Relaxed surfaces of CMo2GeAs (P3m1)

Miller indices refer to the conventional cell with roughly a = 3.1 Å, c = 8.2 Å. A slab's termination, or an adsorbate's site, needn't be the most stable one. Unless it was free, the lattice is the bulk crystal's, which may come from another functional.

A (0001) slab (1 As, 1 C, 1 Ge and 2 Mo atoms), relaxed in r2SCAN with the first 3 atoms held:
5
Lattice="3.1346 0 0 -1.5673 2.7146 0 0 0 20.8245" pbc="T T F"
As 0 1.81 6.058
Mo 1.567 0.905 7.946
C 0 0 9.12
Mo 0 1.81 10.189
Ge 1.567 0.905 12.402

A (0001) slab with F added as an adsorbate (4 As, 4 C, 1 F, 4 Ge and 8 Mo atoms), relaxed in r2SCAN with the first 12 atoms held:
21
Lattice="6.2692 0 0 -3.1346 5.4293 0 0 0 20.8245" pbc="T T F"
As 0 1.81 6.058
As 3.135 1.81 6.058
As -1.567 4.524 6.058
As 1.567 4.524 6.058
Mo 1.567 0.905 7.946
Mo 4.702 0.905 7.946
Mo 0 3.62 7.946
Mo 3.135 3.62 7.946
C 0 0 9.12
C 3.135 0 9.12
C -1.567 2.715 9.12
C 1.567 2.715 9.12
Mo 1.567 4.524 10.14
Mo 0 1.81 10.216
Mo 3.135 1.81 10.217
Mo -1.568 4.524 10.216
Ge 1.567 0.905 12.126
Ge 4.702 0.762 12.387
Ge 0.12 3.689 12.387
Ge 3.011 3.691 12.387
F 1.56 0.901 13.857
